Relaxed crystal structures

Co8Ni3Pt5 (P4/mmm), relaxed in r2SCAN:
{"group": "P4/mmm", "cell": {"a": 3.654, "c": 14.87}, "sites": [["Pt", "1a", 0, 0, 0], ["Pt", "1c", 0.5, 0.5, 0], ["Co", "4i", 0, 0.5, 0.1296], ["Ni", "2g", 0, 0, 0.2532], ["Pt", "2h", 0.5, 0.5, 0.2534], ["Co", "4i", 0, 0.5, 0.3766], ["Ni", "1b", 0, 0, 0.5], ["Pt", "1d", 0.5, 0.5, 0.5]]}
